Relaxed surfaces of SScMgSe2Cs (P2/m)

Miller indices refer to the conventional cell with roughly a = 6.8 Å, b = 3.9 Å, c = 11.3 Å, beta = 90.2°. A slab's termination, or an adsorbate's site, needn't be the most stable one. Unless it was free, the lattice is the bulk crystal's, which may come from another functional.

A (100) slab (8 Cs, 8 Mg, 8 S, 8 Sc and 16 Se atoms), relaxed in r2SCAN+rVV10:
48
Lattice="7.8214 0 0 0 11.2789 0 0 0 29.9259" pbc="T T F"
Cs 0 9.009 6.456
S 0 0.289 8.49
Se 2.056 8.617 9.166
Se 5.766 8.617 9.166
Mg 1.662 1.475 9.76
Mg 6.159 1.475 9.76
Se 3.911 2.571 10.067
Sc 0 9.712 10.366
Se 0 3.098 10.732
Sc 3.911 9.572 10.685
Cs 2.065 5.696 11.005
Cs 5.757 5.696 11.005
S 1.957 11.213 11.762
S 5.864 11.213 11.762
Se 0 8.233 12.567
Sc 3.911 1.5 12.69
Se 3.911 8.171 12.795
Sc 0 1.564 12.882
Se 2.03 2.998 13.752
Se 5.792 2.998 13.752
Mg 1.871 9.57 13.857
Mg 5.951 9.57 13.857
Cs 0 5.649 14.784
S 3.911 11.262 14.933
S 0 11.268 14.993
Cs 3.911 5.602 15.141
Mg 2.04 1.681 16.069
Mg 5.781 1.681 16.069
Se 1.881 8.253 16.174
Se 5.94 8.253 16.174
Sc 3.911 9.687 17.044
Se 0 3.08 17.131
Sc 0 9.751 17.236
Se 3.911 3.018 17.359
S 1.954 0.037 18.164
S 5.868 0.037 18.164
Cs 1.846 5.555 18.921
Cs 5.976 5.555 18.921
Sc 0 1.679 19.241
Se 3.911 8.153 19.194
Sc 3.911 1.539 19.56
Se 0 8.679 19.859
Mg 2.249 9.776 20.166
Mg 5.573 9.776 20.166
Se 1.855 2.634 20.76
Se 5.967 2.634 20.76
S 3.911 10.962 21.436
Cs 3.911 2.242 23.47

A (11-2) slab (8 Cs, 8 Mg, 8 S, 8 Sc and 16 Se atoms), relaxed in r2SCAN+rVV10 with the first 24 atoms held:
48
Lattice="7.8209 0 0 -3.8907 13.1625 0 0 0 25.9342" pbc="T T F"
Se -1.914 11.225 11.111
Se 1.944 11.199 11.092
Sc 0.005 12.982 11.348
Mg 3.919 12.961 11.363
S 1.955 1.746 11.516
S 5.865 1.746 11.516
Cs 0.01 8.327 11.516
Cs 3.92 8.327 11.516
Sc 0.014 3.672 11.684
Mg 3.921 3.693 11.67
Se 1.934 5.429 11.921
Se 5.896 5.455 11.94
Se -0.011 12.944 13.994
Se 3.951 12.97 14.013
Sc 1.941 1.565 14.25
Mg 5.854 1.545 14.265
S 0 3.492 14.418
S 3.91 3.492 14.418
Cs -1.946 10.073 14.418
Cs 1.965 10.073 14.418
Mg 1.966 5.438 14.572
Sc 5.879 5.418 14.586
Se -0.022 7.175 14.823
Se 3.941 7.201 14.842
Se -0.025 9.611 7.949
Cs 1.891 6.518 7.995
Se 3.765 9.491 8.047
Cs 5.827 6.524 8.087
Sc 1.906 11.217 8.534
Mg -2.089 11.064 8.589
S 0.024 0.086 8.664
S 3.958 0.125 8.752
Se 3.858 3.65 8.83
Sc 1.961 1.846 9.016
Mg 5.855 1.902 9.025
Se 0.029 3.667 8.993
Se 1.926 1.57 16.941
Mg 3.921 3.336 16.909
Sc -0.006 3.392 16.918
Se 5.917 1.587 17.104
S 5.817 5.113 17.182
S 1.93 5.151 17.27
Mg 0.152 7.336 17.345
Sc 3.979 7.183 17.4
Cs 0.058 11.876 17.847
Se 2.12 8.909 17.888
Cs 3.994 11.881 17.939
Se -1.911 8.789 17.985

A (001) slab (4 Cs, 4 Mg, 4 S, 4 Sc and 8 Se atoms), relaxed in r2SCAN+rVV10:
24
Lattice="6.7729 0 0 0 7.8214 0 0 0 27.6589" pbc="T T F"
Cs 0.081 0.355 8.519
Cs 3.371 5.497 8.501
Se 5.651 5.882 10.834
Se 2.359 7.805 10.813
Se 5.557 2.032 10.881
Se 2.233 3.826 10.933
Mg 1.08 1.891 12.236
Mg 1.153 5.86 12.214
Sc 4.546 0.025 12.255
Sc 4.475 3.938 12.287
S 0.042 0.024 13.786
S 3.387 1.966 13.842
S 3.386 5.877 13.816
S 6.731 3.935 13.873
Sc 2.298 0.028 15.372
Mg 5.62 1.949 15.445
Sc 2.227 3.935 15.404
Mg 5.693 5.802 15.423
Se 4.54 7.737 16.726
Se 1.122 1.971 16.825
Se 4.414 3.894 16.846
Se 1.216 5.942 16.778
Cs 6.692 4.265 19.14
Cs 3.402 1.587 19.158

A (101) slab (8 Cs, 8 Mg, 8 S, 8 Sc and 16 Se atoms), relaxed in r2SCAN+rVV10 with the first 12 atoms held:
48
Lattice="7.8214 0 0 0 13.1442 0 0 0 28.0036" pbc="T T F"
Se 0 9.443 13.557
Se 3.911 9.443 13.557
Mg 1.955 11.207 13.86
Mg 5.866 11.207 13.86
S 0 0 14.002
S 3.911 0 14.002
Cs 1.955 6.572 14.002
Cs 5.866 6.572 14.002
Mg 1.955 1.937 14.144
Mg 5.866 1.937 14.144
Se 0 3.701 14.446
Se 3.911 3.701 14.446
Cs 6.633 2.44 7.778
S 3.911 9.976 8.391
Se 0.005 12.589 8.484
Se 3.902 0.603 8.657
Mg 2.34 11.74 8.718
Mg 5.486 11.727 8.745
Cs 3.871 4.719 10.562
Se 1.886 7.711 10.569
Se 5.921 7.695 10.572
Sc 3.907 9.362 10.865
Cs 0.016 4.802 11.09
Sc 7.81 9.403 11.07
S 1.98 11.442 11.24
S 5.845 11.443 11.25
Sc 0.02 0.067 11.278
Sc 3.913 0.275 11.32
Se 1.887 1.934 11.427
Se 5.945 1.946 11.401
Se 2.035 11.199 16.603
Se 5.797 11.21 16.576
Sc 0.002 12.869 16.684
Sc 3.931 13.077 16.725
S 1.934 1.701 16.754
S 5.891 1.702 16.763
Sc 3.9 3.741 16.934
Cs 3.927 8.342 16.914
Sc 7.818 3.782 17.138
Se 2.011 5.45 17.431
Se 5.797 5.433 17.435
Cs 7.782 8.425 17.441
Mg 1.576 1.417 19.259
Mg 6.25 1.404 19.285
Se 7.812 12.541 19.347
Se 3.916 0.556 19.52
S 0 3.168 19.613
Cs 2.722 10.704 20.225

A (100) slab (12 Cs, 12 Mg, 12 S, 12 Sc and 24 Se atoms), relaxed in r2SCAN+rVV10 with the first 28 atoms held:
72
Lattice="7.8214 0 0 0 11.2789 0 0 0 36.6988" pbc="T T F"
Cs 0 5.625 14.963
Cs 3.911 5.625 14.963
S 0 11.265 14.963
S 3.911 11.265 14.963
Mg 1.955 1.573 16.082
Mg 5.866 1.573 16.082
Se 1.955 8.302 16.121
Se 5.866 8.302 16.121
Sc 0 9.696 17.234
Sc 3.911 9.696 17.234
Se 0 2.929 17.251
Se 3.911 2.929 17.251
Cs 1.955 5.618 18.349
Cs 5.866 5.618 18.349
S 1.955 11.258 18.349
S 5.866 11.258 18.349
Se 0 8.308 19.448
Se 3.911 8.308 19.448
Sc 0 1.541 19.465
Sc 3.911 1.541 19.465
Se 1.955 2.935 20.577
Se 5.866 2.935 20.577
Mg 1.955 9.664 20.616
Mg 5.866 9.664 20.616
Cs 0 5.611 21.736
Cs 3.911 5.611 21.736
S 0 11.251 21.736
S 3.911 11.251 21.736
Cs 0 9.02 6.455
S 0 0.284 8.504
Se 2.05 8.629 9.16
Se 5.771 8.629 9.16
Mg 1.666 1.478 9.761
Mg 6.156 1.478 9.761
Se 3.911 2.566 10.094
Sc 0 9.706 10.387
Se 0 3.108 10.717
Sc 3.911 9.607 10.651
Cs 2.061 5.702 10.981
Cs 5.76 5.702 10.981
S 1.953 11.221 11.772
S 5.868 11.221 11.772
Se 0 8.197 12.593
Se 3.911 8.183 12.733
Sc 3.911 1.496 12.762
Sc 0 1.584 12.866
Se 2.009 3.005 13.781
Se 5.812 3.005 13.781
Mg 1.899 9.575 13.824
Mg 5.923 9.575 13.824
Mg 2.012 1.662 22.875
Mg 5.809 1.662 22.875
Se 1.902 8.232 22.918
Se 5.92 8.232 22.918
Sc 3.911 9.653 23.832
Sc 0 9.741 23.937
Se 0 3.053 23.965
Se 3.911 3.04 24.106
S 1.958 0.015 24.927
S 5.864 0.015 24.927
Cs 1.85 5.535 25.718
Cs 5.972 5.535 25.718
Sc 0 1.63 26.047
Se 3.911 8.129 25.982
Sc 3.911 1.531 26.311
Se 0 8.67 26.605
Mg 2.245 9.758 26.937
Mg 5.576 9.758 26.937
Se 1.86 2.607 27.539
Se 5.961 2.607 27.539
S 3.911 10.952 28.195
Cs 3.911 2.217 30.244
